Relaxed structures from a DFT study of these cases:
- tetrakis(dimethylamido)hafnium adsorbed on a full inhibitor layer of 1,3-dimethylimidazol-2-ylidene (bound by IMe → C5H7N2* + ½ H2; 3.4 per nm²) on bare W(110)
- the reaction Hf(NMe2)4 → C8H23HfN4* + H* (by C-H scission; Hf(NMe2)4 = tetrakis(dimethylamido)hafnium) at a full inhibitor layer of 1,3-dimethylimidazol-2-ylidene (bound by IMe → C5H7N2* + ½ H2; 3.4 per nm²) on bare W(110)
- the reaction Hf(NMe2)4 → Hf(NMe2)3* + NMe2* (Hf(NMe2)4 = tetrakis(dimethylamido)hafnium) at a full inhibitor layer of 1,3-dimethylimidazol-2-ylidene (bound by IMe → C5H7N2* + ½ H2; 3.4 per nm²) on bare W(110)
- tetrakis(dimethylamido)hafnium adsorbed on a full inhibitor layer of 1,3-dimethylimidazol-2-ylidene (bound by IMe → C5H7N2* + ½ H2; 3.4 per nm²), less one molecule per cell, on bare W(110)
- the reaction Hf(NMe2)4 → C8H23HfN4* + H* (by C-H scission; Hf(NMe2)4 = tetrakis(dimethylamido)hafnium) at a full inhibitor layer of 1,3-dimethylimidazol-2-ylidene (bound by IMe → C5H7N2* + ½ H2; 3.4 per nm²), less one molecule per cell, on bare W(110)
- the reaction Hf(NMe2)4 → Hf(NMe2)3* + NMe2* (Hf(NMe2)4 = tetrakis(dimethylamido)hafnium) at a full inhibitor layer of 1,3-dimethylimidazol-2-ylidene (bound by IMe → C5H7N2* + ½ H2; 3.4 per nm²), less one molecule per cell, on bare W(110)

They can include metastable forms and reference structures, such as a clean host or a free molecule. Learned potentials proposed many of the starting structures, and made any amorphous part.

A slab (C33H59HfN14W84), relaxed in r2SCAN+rVV10 with the first 42 atoms held:
191
Lattice="12.9382 0 0 -5.9863 11.47 0 0 0 30" pbc="T T F"
W 3.862 0.273 6
W 11.586 0.819 6
W 6.373 1.365 6
W 1.159 1.912 6
W 8.883 2.458 6
W 3.669 3.004 6
W -1.545 3.55 6
W 6.179 4.096 6
W 0.965 4.643 6
W 8.69 5.189 6
W 3.476 5.735 6
W -1.738 6.281 6
W 5.986 6.827 6
W 0.772 7.374 6
W 8.497 7.92 6
W 3.283 8.466 6
W -1.931 9.012 6
W 5.793 9.558 6
W 0.579 10.104 6
W -4.635 10.651 6
W 3.09 11.197 6
W 0 0 8.235
W 7.724 0.546 8.235
W 2.51 1.092 8.235
W 10.235 1.639 8.235
W 5.021 2.185 8.235
W -0.193 2.731 8.235
W 7.531 3.277 8.235
W 2.317 3.823 8.235
W 10.042 4.37 8.235
W 4.828 4.916 8.235
W -0.386 5.462 8.235
W 7.338 6.008 8.235
W 2.124 6.554 8.235
W -3.09 7.101 8.235
W 4.635 7.647 8.235
W -0.579 8.193 8.235
W 7.145 8.739 8.235
W 1.931 9.285 8.235
W -3.283 9.832 8.235
W 4.441 10.378 8.235
W -0.772 10.924 8.235
W 1.16 1.914 10.442
W 8.887 2.465 10.444
W 3.463 5.747 10.439
W -1.731 6.278 10.445
W 5.799 9.57 10.421
W 3.863 0.262 10.483
W 11.6 0.83 10.476
W 6.364 1.359 10.476
W 3.672 3.009 10.478
W -1.551 3.552 10.493
W 6.18 4.102 10.48
W 0.961 4.617 10.482
W 8.683 5.188 10.471
W 5.987 6.836 10.482
W 0.766 7.36 10.489
W 8.503 7.925 10.478
W 3.289 8.477 10.47
W -1.933 9.005 10.486
W 0.585 10.091 10.462
W -4.63 10.656 10.485
W 3.089 11.204 10.476
W 0.001 0.023 12.61
W 7.692 0.532 12.572
W 2.333 3.853 12.604
W 10.012 4.317 12.578
W 2.143 6.548 12.613
W -3.093 7.088 12.647
W 4.662 7.646 12.597
W -0.566 8.142 12.61
W 4.437 10.373 12.637
W 2.527 1.144 12.704
W 10.173 1.628 12.742
W 5.063 2.18 12.669
W 7.486 3.275 12.662
W 4.844 4.964 12.718
W 7.397 6.003 12.693
W 7.167 8.778 12.697
W 1.975 9.261 12.68
W -3.23 9.845 12.748
W -0.764 10.889 12.667
W -0.213 2.711 12.767
W -0.381 5.441 12.779
C 6.329 2.708 14.621
C 8.79 6.59 14.613
C 3.347 10.08 14.582
C 9.455 1.118 14.736
H 5.387 2.054 14.655
H 7.851 5.939 14.693
C 7.826 8.861 14.749
H 2.362 9.5 14.696
C -2.153 10.412 14.658
H -1.009 10.422 14.701
C 2.963 1.244 14.826
C 5.473 5.013 14.773
H 0.616 0.158 14.905
H 1.873 3.716 14.926
C -0.524 5.2 14.943
H -1.506 7.743 14.923
H 5.412 7.783 14.936
C -0.314 2.716 14.993
H 10.228 3.68 15.146
H 6.984 2.083 15.231
H 9.497 6.013 15.216
H 4.005 9.497 15.235
H 11.768 2.111 15.312
N 8.495 7.806 15.343
H -2.364 9.533 15.276
N 3.12 11.356 15.266
N 3.433 0.112 15.436
H 0.562 2.236 15.43
N 6.022 3.901 15.383
H 8.499 3.879 15.449
H 3.771 7.213 15.392
H 0.184 7.97 15.434
H 5.994 10.95 15.439
H 3.501 4.137 15.502
N -0.448 4.019 15.633
C 2.606 3.563 15.731
C 4.822 7.232 15.7
C -0.783 7.554 15.739
C 7.053 11.038 15.694
N 9.27 1.966 15.822
C 9.41 3.401 15.813
N 5.34 5.9 15.828
N 7.681 9.751 15.803
N 2.908 2.156 15.858
N -0.702 6.134 15.946
H 0.223 0.108 16.634
C 2.734 11.45 16.584
H 2.146 3.923 16.654
C 6.193 4.086 16.732
H 4.936 7.752 16.653
C -4.177 8.042 16.667
H -1.13 8.035 16.653
C 3.704 0.318 16.767
H 9.636 3.743 16.825
H 2.156 8.42 16.802
C 8.823 1.283 16.934
C 3.367 1.604 17.039
C -0.566 4.209 16.989
C 5.778 5.35 17.014
C -4.677 9.274 16.953
C -0.727 5.539 17.192
H 2.443 10.586 17.157
H -3.676 7.318 17.288
H 6.583 3.311 17.368
H 1.313 6.985 17.42
H -1.889 11.009 17.398
H -0.544 3.384 17.681
H 3.026 7.213 17.745
C 2.064 7.746 17.667
H 5.553 9.739 17.824
H 8.633 1.782 17.869
H 5.751 5.898 17.941
H -4.665 9.848 17.864
H 3.409 2.174 17.952
H -0.851 6.11 18.097
H 0.466 9.872 18.056
H 2.123 5.217 18.829
H -0.336 8.499 18.827
C 5.174 9.912 18.843
H 4.216 10.428 18.752
H 6.817 7.793 18.879
N 1.779 8.448 18.906
C 0.534 9.17 18.903
H 3.547 4.211 19.131
H 5.877 10.602 19.336
C 2.768 4.822 19.616
N 5.028 8.681 19.592
C 6.305 8.037 19.821
H 0.433 9.742 19.827
H 2.159 4.146 20.237
Hf 3.237 7.921 20.206
N 3.346 5.888 20.402
H 6.177 7.107 20.383
H 6.986 8.684 20.397
H 4.991 4.773 21.148
C 4.137 5.372 21.501
N 2.832 8.754 22.016
H 4.228 10.313 22.005
H 4.536 6.189 22.113
H 3.54 4.73 22.166
H 1.373 7.28 22.371
C 3.466 9.885 22.657
C 1.823 8.148 22.863
H 2.739 10.674 22.9
H 1.013 8.854 23.1
H 3.955 9.596 23.601
H 2.245 7.801 23.819

A slab (C33H59HfN14W84), relaxed in r2SCAN+rVV10 with the first 42 atoms held:
191
Lattice="12.9382 0 0 -5.9863 11.47 0 0 0 30" pbc="T T F"
W 3.862 0.273 6
W 11.586 0.819 6
W 6.373 1.365 6
W 1.159 1.912 6
W 8.883 2.458 6
W 3.669 3.004 6
W -1.545 3.55 6
W 6.179 4.096 6
W 0.965 4.643 6
W 8.69 5.189 6
W 3.476 5.735 6
W -1.738 6.281 6
W 5.986 6.827 6
W 0.772 7.374 6
W 8.497 7.92 6
W 3.283 8.466 6
W -1.931 9.012 6
W 5.793 9.558 6
W 0.579 10.104 6
W -4.635 10.651 6
W 3.09 11.197 6
W 0 0 8.235
W 7.724 0.546 8.235
W 2.51 1.092 8.235
W 10.235 1.639 8.235
W 5.021 2.185 8.235
W -0.193 2.731 8.235
W 7.531 3.277 8.235
W 2.317 3.823 8.235
W 10.042 4.37 8.235
W 4.828 4.916 8.235
W -0.386 5.462 8.235
W 7.338 6.008 8.235
W 2.124 6.554 8.235
W -3.09 7.101 8.235
W 4.635 7.647 8.235
W -0.579 8.193 8.235
W 7.145 8.739 8.235
W 1.931 9.285 8.235
W -3.283 9.832 8.235
W 4.441 10.378 8.235
W -0.772 10.924 8.235
W 1.16 1.914 10.443
W 8.888 2.464 10.445
W 3.463 5.746 10.438
W -1.732 6.278 10.446
W 5.799 9.571 10.423
W 3.863 0.261 10.483
W 11.601 0.829 10.477
W 6.364 1.359 10.476
W 3.671 3.007 10.478
W -1.55 3.554 10.493
W 6.18 4.103 10.479
W 0.961 4.616 10.484
W 8.684 5.19 10.472
W 5.987 6.836 10.483
W 0.765 7.358 10.485
W 8.503 7.925 10.481
W 3.289 8.477 10.468
W -1.934 9.003 10.486
W 0.585 10.093 10.461
W -4.631 10.655 10.486
W 3.09 11.205 10.477
W 0 0.024 12.609
W 7.696 0.532 12.577
W 2.333 3.85 12.606
W 10.014 4.318 12.578
W 2.146 6.548 12.608
W 4.663 7.648 12.597
W -0.566 8.141 12.607
W 4.434 10.373 12.637
W 2.528 1.139 12.705
W 10.183 1.631 12.739
W 5.061 2.177 12.666
W 7.489 3.275 12.66
W 4.843 4.964 12.711
W 7.397 6.003 12.697
W -3.089 7.088 12.658
W 7.166 8.778 12.703
W 1.973 9.256 12.668
W -0.765 10.888 12.667
W -0.212 2.714 12.772
W -0.377 5.446 12.789
W -3.232 9.842 12.751
H 5.384 2.071 14.643
C 6.335 2.718 14.608
C 8.787 6.593 14.619
C 3.282 10.093 14.56
C 9.428 1.128 14.714
H 7.86 5.925 14.697
H 2.332 9.469 14.696
C -2.165 10.391 14.664
H -1.021 10.409 14.701
C 2.955 1.222 14.827
C 5.47 5.019 14.765
C 7.791 8.849 14.768
H 0.545 0.133 14.937
H 1.896 3.697 14.901
C -0.31 2.727 15
C -0.453 5.222 14.962
H -1.257 7.814 14.968
H 5.325 7.817 14.998
H 10.248 3.658 15.135
H 6.98 2.088 15.222
H 9.507 6.024 15.217
H 3.975 9.558 15.222
N 2.994 11.378 15.205
H 11.763 2.141 15.327
H -2.369 9.506 15.277
N 3.418 0.09 15.441
H 0.56 2.229 15.43
N 6.038 3.912 15.368
H 3.709 7.135 15.375
N 8.472 7.8 15.356
H 8.544 3.92 15.526
H 3.527 4.109 15.477
H 0.433 7.963 15.511
H 5.926 10.922 15.466
N -0.407 4.035 15.643
C 2.626 3.547 15.71
C 4.746 7.205 15.722
C 6.985 11.01 15.723
N 9.248 1.967 15.809
C 9.45 3.395 15.832
N 5.332 5.899 15.823
C -0.555 7.584 15.791
N 7.615 9.723 15.828
N 2.91 2.14 15.853
N -0.539 6.158 15.976
C 8.529 0.009 16.502
H 2.163 3.924 16.623
H 0.151 0.076 16.666
C 6.228 4.101 16.713
H 4.789 7.681 16.703
C 8.705 8.017 16.689
H -0.905 8.063 16.707
C 3.697 0.302 16.769
H 9.736 3.7 16.842
C 8.699 1.294 16.882
C 3.373 1.593 17.035
C -0.457 4.223 17.004
C 5.802 5.36 17.001
C -4.765 9.233 16.986
H 2.152 10.629 17.031
H 2.536 8.275 17.12
C -0.536 5.559 17.218
H 6.639 3.331 17.343
H -3.721 7.296 17.303
H -1.898 10.995 17.403
H -0.436 3.394 17.691
H 8.484 1.79 17.814
H 4.538 9.614 17.817
H 3.431 2.17 17.941
H 5.787 5.911 17.929
H -4.775 9.795 17.905
H -0.589 6.133 18.129
C 2.309 8.112 18.184
H 1.841 7.128 18.271
H 1.557 8.867 18.472
H 3.528 4.882 18.738
C 4.19 9.452 18.85
H 1.81 4.518 18.937
N 3.494 8.192 19.012
H 3.55 10.311 19.107
H 7.654 6.877 19.251
C 2.775 4.539 19.465
H 6.957 4.514 19.503
H 5.068 9.499 19.504
H 3.037 3.503 19.731
C 7.113 7.071 20.19
H 6.796 8.12 20.171
C 6.393 4.804 20.405
N 5.976 6.188 20.35
H 5.529 4.14 20.489
Hf 4.065 6.916 20.503
N 2.742 5.397 20.634
H 7.831 6.961 21.017
H 0.752 4.963 21.189
H 7.05 4.613 21.267
H 2.545 9.354 21.507
C 1.769 4.969 21.609
H 1.975 3.949 21.966
N 3.999 8.013 22.213
C 3.155 9.176 22.396
H 1.778 5.638 22.47
H 3.749 10.083 22.585
H 5.484 6.91 23.205
H 2.475 9.052 23.252
C 4.837 7.775 23.37
H 5.481 8.64 23.59
H 4.237 7.581 24.271

A slab (C33H59HfN14W84), relaxed in r2SCAN+rVV10 with the first 42 atoms held:
191
Lattice="12.9382 0 0 -5.9863 11.47 0 0 0 30" pbc="T T F"
W 3.862 0.273 6
W 11.586 0.819 6
W 6.373 1.365 6
W 1.159 1.912 6
W 8.883 2.458 6
W 3.669 3.004 6
W -1.545 3.55 6
W 6.179 4.096 6
W 0.965 4.643 6
W 8.69 5.189 6
W 3.476 5.735 6
W -1.738 6.281 6
W 5.986 6.827 6
W 0.772 7.374 6
W 8.497 7.92 6
W 3.283 8.466 6
W -1.931 9.012 6
W 5.793 9.558 6
W 0.579 10.104 6
W -4.635 10.651 6
W 3.09 11.197 6
W 0 0 8.235
W 7.724 0.546 8.235
W 2.51 1.092 8.235
W 10.235 1.639 8.235
W 5.021 2.185 8.235
W -0.193 2.731 8.235
W 7.531 3.277 8.235
W 2.317 3.823 8.235
W 10.042 4.37 8.235
W 4.828 4.916 8.235
W -0.386 5.462 8.235
W 7.338 6.008 8.235
W 2.124 6.554 8.235
W -3.09 7.101 8.235
W 4.635 7.647 8.235
W -0.579 8.193 8.235
W 7.145 8.739 8.235
W 1.931 9.285 8.235
W -3.283 9.832 8.235
W 4.441 10.378 8.235
W -0.772 10.924 8.235
W 1.162 1.919 10.434
W 8.88 2.461 10.438
W -1.733 6.273 10.439
W 5.796 9.571 10.423
W 0.585 10.088 10.449
W 3.864 0.264 10.478
W 11.592 0.82 10.478
W 6.363 1.357 10.468
W 3.67 3.02 10.482
W -1.552 3.544 10.486
W 6.177 4.1 10.476
W 0.972 4.641 10.503
W 8.679 5.185 10.464
W 3.465 5.747 10.456
W 5.985 6.842 10.483
W 0.764 7.342 10.496
W 8.501 7.929 10.479
W 3.279 8.465 10.495
W -1.94 9.003 10.473
W -4.628 10.657 10.479
W 3.09 11.21 10.468
W 0.042 0.022 12.582
W 7.714 0.512 12.577
W 7.488 3.248 12.648
W 2.333 3.847 12.604
W 10.01 4.307 12.571
W -3.102 7.081 12.641
W 4.692 7.7 12.592
W -0.598 8.125 12.58
W 1.915 9.295 12.627
W -0.765 10.886 12.64
W 2.546 1.135 12.702
W 10.189 1.627 12.741
W 5.067 2.174 12.659
W 4.885 4.939 12.746
W 7.397 5.999 12.667
W 7.199 8.799 12.709
W 4.456 10.359 12.715
W -0.192 2.687 12.752
W -0.413 5.421 12.769
W -3.225 9.841 12.758
W 2.082 6.607 12.866
H 3.895 6.327 13.611
H 5.43 1.895 14.639
C 6.333 2.591 14.605
C 8.721 6.582 14.584
C -2.089 10.396 14.63
H -0.936 10.466 14.615
H 7.781 5.934 14.651
C 3.067 1.243 14.815
H 3.145 3.934 14.773
C 5.541 4.922 14.826
H 5.598 7.599 14.849
C 7.912 8.927 14.791
H 2.142 9.549 14.756
H 0.621 0.133 14.931
C 9.828 1.286 14.861
C -0.686 5.064 14.911
C 4.458 10.35 14.915
C -0.204 2.631 14.958
H -0.311 7.692 15.043
H 10.143 3.994 15.101
H 7.04 1.981 15.177
H 8.388 3.829 15.186
H 9.409 5.984 15.185
C 2.101 6.782 15.218
H 5.505 10.214 15.177
H -0.92 1.895 15.325
H 0.772 2.314 15.319
H -2.064 7.628 15.259
H -2.205 9.53 15.287
N 3.513 0.092 15.416
N 6.016 3.76 15.401
H 1.232 6.146 15.402
N 8.449 7.779 15.353
H 3.938 9.514 15.382
N 9.971 0.105 15.539
H 2.963 6.172 15.504
H 0.537 9.268 15.453
N -0.528 3.892 15.599
C 9.319 3.595 15.701
C -1.112 7.376 15.721
C 1.603 9.205 15.681
C 2.823 3.57 15.768
C 5.31 7.226 15.847
N 3.085 2.154 15.856
N 9.495 2.179 15.863
H 1.783 3.826 15.945
N 5.532 5.802 15.899
N -0.993 5.962 15.914
N -5.074 9.782 15.897
C -5.466 11.171 15.937
H 4.275 7.504 16.048
N 2.074 7.939 16.15
H 6.454 11.3 16.302
H 1.825 10.007 16.403
H 3.451 4.087 16.494
H 1.203 0.24 16.594
H 5.979 7.707 16.561
C 3.824 0.28 16.738
C 6.259 3.903 16.743
H 9.332 4.068 16.683
H -0.99 7.878 16.679
C 8.685 7.904 16.696
C 9.701 0.245 16.88
C -0.732 4.052 16.95
C 3.546 1.575 17.023
C -4.609 9.169 17.035
C 9.401 1.551 17.087
C 5.967 5.19 17.056
C -1.019 5.361 17.154
H 6.621 3.086 17.345
H 9.088 7.096 17.284
H -1.787 10.954 17.356
H 3.711 10.864 17.541
H -0.665 3.222 17.632
H 0.007 9.761 17.801
H 3.642 2.137 17.935
H 9.138 2.088 17.983
H 6.026 5.725 17.989
H -4.559 9.691 17.976
H 1.476 4.992 18.054
H -1.202 5.924 18.055
Hf 2.337 7.811 18.189
H 5.295 8.31 18.356
H 5.443 10.063 18.503
H 2.817 4.007 18.643
H -1.364 8.936 18.565
C -0.329 9.284 18.726
C 2.191 4.881 18.873
N 2.986 6.076 19.041
C 4.983 9.168 18.956
N 3.539 9.257 19.031
N 0.556 8.207 19.102
H -0.376 10.063 19.505
H 3.519 11.281 19.67
H 1.62 4.637 19.785
H 4.643 5.078 19.888
H 5.429 9.049 19.956
C 3.13 10.291 19.959
H 2.043 10.357 20.007
C 3.955 5.912 20.101
H 4.549 6.818 20.234
H -0.895 7.14 20.219
C 0.113 7.574 20.326
H 0.795 6.773 20.618
H 3.505 10.09 20.975
H 3.47 5.685 21.064
H 0.061 8.293 21.158

A slab (C33H59HfN14W84), relaxed in r2SCAN+rVV10 with the first 42 atoms held:
191
Lattice="12.9382 0 0 -5.9863 11.47 0 0 0 30" pbc="T T F"
W 3.862 0.273 6
W 11.586 0.819 6
W 6.373 1.365 6
W 1.159 1.912 6
W 8.883 2.458 6
W 3.669 3.004 6
W -1.545 3.55 6
W 6.179 4.096 6
W 0.965 4.643 6
W 8.69 5.189 6
W 3.476 5.735 6
W -1.738 6.281 6
W 5.986 6.827 6
W 0.772 7.374 6
W 8.497 7.92 6
W 3.283 8.466 6
W -1.931 9.012 6
W 5.793 9.558 6
W 0.579 10.104 6
W -4.635 10.651 6
W 3.09 11.197 6
W 0 0 8.235
W 7.724 0.546 8.235
W 2.51 1.092 8.235
W 10.235 1.639 8.235
W 5.021 2.185 8.235
W -0.193 2.731 8.235
W 7.531 3.277 8.235
W 2.317 3.823 8.235
W 10.042 4.37 8.235
W 4.828 4.916 8.235
W -0.386 5.462 8.235
W 7.338 6.008 8.235
W 2.124 6.554 8.235
W -3.09 7.101 8.235
W 4.635 7.647 8.235
W -0.579 8.193 8.235
W 7.145 8.739 8.235
W 1.931 9.285 8.235
W -3.283 9.832 8.235
W 4.441 10.378 8.235
W -0.772 10.924 8.235
W 1.162 1.921 10.431
W 8.882 2.461 10.436
W -1.737 6.27 10.449
W 5.799 9.568 10.425
W 0.586 10.093 10.445
W 3.869 0.265 10.471
W 11.593 0.818 10.476
W 6.364 1.359 10.466
W 3.67 3.02 10.478
W -1.551 3.546 10.487
W 6.176 4.104 10.476
W 0.968 4.644 10.508
W 8.673 5.183 10.469
W 3.462 5.747 10.455
W 5.984 6.841 10.486
W 0.764 7.341 10.495
W 8.498 7.921 10.481
W 3.278 8.465 10.494
W -1.941 9.003 10.472
W -4.627 10.656 10.475
W 3.092 11.21 10.467
W 0.042 0.017 12.579
W 7.714 0.516 12.577
W 7.493 3.254 12.64
W 2.337 3.849 12.605
W 10.011 4.304 12.572
W -3.077 7.084 12.622
W 4.69 7.699 12.594
W -0.588 8.133 12.572
W 1.911 9.298 12.623
W -0.764 10.893 12.639
W 2.546 1.126 12.683
W 10.192 1.624 12.739
W 5.063 2.18 12.658
W -0.19 2.692 12.747
W 4.891 4.942 12.735
W 7.398 6.023 12.73
W 7.205 8.802 12.716
W -3.212 9.843 12.745
W 4.458 10.359 12.713
W -0.42 5.427 12.805
W 2.082 6.605 12.862
H 3.881 6.319 13.613
H 5.42 1.979 14.639
C 6.364 2.625 14.597
H -3.254 6.524 14.6
C 8.545 6.559 14.607
C -2.092 10.386 14.633
H -0.942 10.464 14.625
H 2.126 9.557 14.712
C 3.026 1.212 14.786
H 1.962 3.682 14.837
C 5.619 4.974 14.787
H 5.571 7.664 14.842
C 7.788 8.906 14.841
H 0.616 0.107 14.948
C 9.814 1.269 14.855
C -0.221 2.616 14.947
H -1.31 7.623 14.924
C 4.415 10.329 14.912
C -0.708 5.062 14.978
H 8.426 3.792 15.122
H 7.035 1.987 15.182
H 10.171 3.999 15.15
H 8.344 5.688 15.235
C 2.054 6.787 15.226
H 0.49 9.11 15.245
H 5.458 10.198 15.194
H -0.998 1.917 15.255
H -2.217 9.51 15.277
N 3.489 0.082 15.408
H 0.707 2.231 15.363
N 6.095 3.815 15.376
H 1.142 6.213 15.394
N 8.209 7.727 15.41
H 3.89 9.492 15.373
N 9.917 0.081 15.529
H 3.563 4.116 15.502
H 2.874 6.138 15.548
N -0.508 3.87 15.621
C 1.525 9.177 15.587
C 2.663 3.53 15.674
C 9.325 3.578 15.698
N 2.973 2.13 15.812
C 5.248 7.254 15.815
N 9.491 2.163 15.859
N 5.571 5.852 15.862
N 7.745 9.758 15.936
N -1.059 5.9 16.025
C -1.213 7.329 15.978
H 4.187 7.449 15.951
C -5.512 11.165 15.956
N 2.055 7.969 16.129
H 1.594 10.017 16.297
H 6.407 11.35 16.296
H -0.347 7.8 16.436
H -2.119 7.626 16.508
H 1.171 0.205 16.623
H 2.142 3.878 16.561
H 5.827 7.769 16.58
C 3.758 0.297 16.736
C 6.281 3.955 16.726
H 9.269 4.043 16.682
C 8.401 7.829 16.762
C 9.619 0.218 16.863
C 3.427 1.586 16.998
C -0.708 3.961 16.976
C 5.964 5.241 17.031
C 9.351 1.53 17.075
C 8.109 9.11 17.099
C -1.049 5.244 17.236
H 6.621 3.139 17.341
H 8.711 6.988 17.36
H -1.852 10.99 17.379
H 3.591 10.832 17.517
H -0.62 3.1 17.617
H -0.065 9.733 17.771
H 3.473 2.157 17.909
H 9.085 2.068 17.969
H 5.981 5.773 17.966
H -4.811 9.619 18.047
H 1.502 5.058 18.172
H -1.263 5.759 18.159
Hf 2.333 7.87 18.177
H 5.276 8.468 18.349
H -1.403 8.846 18.519
H 5.356 10.223 18.517
H 2.95 4.126 18.599
C -0.389 9.244 18.693
C 2.297 4.951 18.918
N 3.487 9.343 19.037
C 4.932 9.306 18.96
N 3.038 6.18 19.071
N 0.54 8.21 19.085
H -0.479 10.023 19.469
H 3.386 11.374 19.641
H 1.819 4.644 19.863
H 4.742 5.233 19.883
H 5.384 9.193 19.958
H 1.954 10.392 20.011
C 3.043 10.373 19.952
C 4.039 6.052 20.105
H 4.612 6.974 20.214
H -0.877 7.113 20.214
C 0.12 7.572 20.314
H 0.824 6.79 20.606
H 3.437 10.205 20.966
H 3.585 5.821 21.081
H 0.053 8.294 21.143

A slab (C33H59HfN14W84), relaxed in r2SCAN+rVV10 with the first 42 atoms held:
191
Lattice="12.9382 0 0 -5.9863 11.47 0 0 0 30" pbc="T T F"
W 3.862 0.273 6
W 11.586 0.819 6
W 6.373 1.365 6
W 1.159 1.912 6
W 8.883 2.458 6
W 3.669 3.004 6
W -1.545 3.55 6
W 6.179 4.096 6
W 0.965 4.643 6
W 8.69 5.189 6
W 3.476 5.735 6
W -1.738 6.281 6
W 5.986 6.827 6
W 0.772 7.374 6
W 8.497 7.92 6
W 3.283 8.466 6
W -1.931 9.012 6
W 5.793 9.558 6
W 0.579 10.104 6
W -4.635 10.651 6
W 3.09 11.197 6
W 0 0 8.235
W 7.724 0.546 8.235
W 2.51 1.092 8.235
W 10.235 1.639 8.235
W 5.021 2.185 8.235
W -0.193 2.731 8.235
W 7.531 3.277 8.235
W 2.317 3.823 8.235
W 10.042 4.37 8.235
W 4.828 4.916 8.235
W -0.386 5.462 8.235
W 7.338 6.008 8.235
W 2.124 6.554 8.235
W -3.09 7.101 8.235
W 4.635 7.647 8.235
W -0.579 8.193 8.235
W 7.145 8.739 8.235
W 1.931 9.285 8.235
W -3.283 9.832 8.235
W 4.441 10.378 8.235
W -0.772 10.924 8.235
W 1.154 1.921 10.436
W 8.883 2.456 10.437
W 3.467 5.751 10.443
W -1.732 6.273 10.444
W 5.791 9.564 10.439
W 3.866 0.273 10.469
W 11.592 0.817 10.484
W 6.366 1.356 10.47
W 3.672 3.015 10.476
W -1.552 3.549 10.496
W 6.179 4.1 10.477
W 0.957 4.621 10.48
W 8.683 5.187 10.471
W 5.989 6.838 10.482
W 0.773 7.37 10.488
W 8.504 7.921 10.474
W 3.297 8.487 10.487
W -1.932 9.006 10.474
W 0.596 10.095 10.452
W -4.629 10.66 10.477
W 3.08 11.187 10.495
W 0.027 0.032 12.599
W 7.695 0.49 12.586
W 7.5 3.246 12.64
W 2.347 3.855 12.599
W 10.016 4.325 12.584
W 2.149 6.535 12.586
W 4.664 7.663 12.618
W -0.602 8.131 12.58
W 2.537 1.137 12.675
W 10.185 1.625 12.735
W 5.062 2.169 12.676
W 4.866 4.953 12.722
W 7.389 6 12.677
W -3.105 7.08 12.661
W 7.175 8.785 12.69
W -3.229 9.826 12.682
W 4.447 10.359 12.746
W -0.788 10.901 12.654
W -0.192 2.713 12.765
W -0.388 5.454 12.791
W 1.899 9.272 12.821
C 6.424 2.651 14.61
C 8.695 6.615 14.616
C -1.906 10.455 14.607
C 3.222 1.302 14.714
H 5.515 1.975 14.669
H 7.779 5.937 14.673
H -2.856 9.821 14.677
H 1.999 3.68 14.806
C 5.554 4.955 14.769
C 7.801 8.919 14.76
C 9.882 1.373 14.862
H 6.575 11.345 14.945
C -0.171 2.734 14.986
H 10.288 4.096 14.997
C -0.541 5.204 14.958
H 4.205 7.244 15.007
N 1.539 9.047 14.962
C 4.389 10.405 14.976
H 8.525 3.937 15.123
H 7.141 2.059 15.19
H 9.398 6.048 15.228
H 2.088 7.02 15.207
H 5.869 7.827 15.182
H -0.414 7.965 15.168
H 3.563 9.741 15.235
H -1.232 9.867 15.226
N 3.806 0.208 15.331
H -0.972 2.085 15.336
H -2.129 7.627 15.326
H 0.925 11.027 15.339
H 1.27 0.321 15.438
H 0.744 2.305 15.389
N 6.115 3.843 15.376
N 8.366 7.809 15.367
H 3.507 4.28 15.546
H 5.279 9.991 15.452
N 10.101 0.229 15.586
C 9.466 3.724 15.627
N -0.378 4.022 15.638
C 2.685 3.577 15.661
C 5.091 7.223 15.66
C -5.59 11.202 15.714
N 3.147 2.22 15.756
N 9.633 2.317 15.847
N 5.5 5.862 15.817
C -1.164 7.489 15.808
C 1.908 7.955 15.759
N 7.684 9.807 15.824
C 1.209 10.107 15.868
N -0.845 6.096 15.976
H 2.896 8.183 16.304
H 2.086 3.809 16.541
H 1.137 7.715 16.547
H 2.092 10.373 16.521
H 9.505 4.238 16.588
H 4.842 7.64 16.638
H 0.388 9.816 16.556
H -0.02 0.085 16.661
C 4.074 0.442 16.653
C 6.4 4.062 16.699
C 8.582 8.002 16.708
H -1.168 7.967 16.792
C 10.009 0.457 16.939
C 3.67 1.71 16.922
C -0.559 4.173 16.992
C 6.035 5.342 16.977
C -4.762 9.266 16.994
C 9.713 1.768 17.107
C -0.857 5.477 17.21
H 6.839 3.299 17.32
H 9.004 7.234 17.335
H -1.467 11.164 17.282
H 2.031 5.829 17.367
H -0.485 3.336 17.666
H 4.131 11.134 17.654
H 3.729 2.299 17.823
H 3.505 5.037 17.936
H 6.117 5.928 17.877
H -4.729 9.831 17.91
H 9.572 2.361 17.996
H -1.068 6.019 18.117
C 2.617 5.595 18.259
Hf 2.359 8.591 18.361
H 5.29 8.684 18.508
H 0.482 10.84 18.698
H 1.999 4.932 18.883
H -1.075 10.028 18.95
H 5.629 10.377 18.873
N 3 6.798 18.974
C 5.097 9.484 19.23
C -0.048 10.121 19.334
N 0.622 8.838 19.358
N 3.672 9.727 19.388
H -1.123 7.746 19.826
H 4.687 5.915 19.888
H 9.848 0.281 19.964
C 3.779 6.476 20.153
H 0.413 6.917 20.168
C -0.09 7.885 20.182
H 5.556 9.188 20.185
H -0.114 10.559 20.341
C 3.425 10.805 20.321
H 2.355 10.956 20.466
H 4.067 7.382 20.685
H 3.2 5.844 20.842
H -0.153 8.226 21.225
H 3.875 10.59 21.301
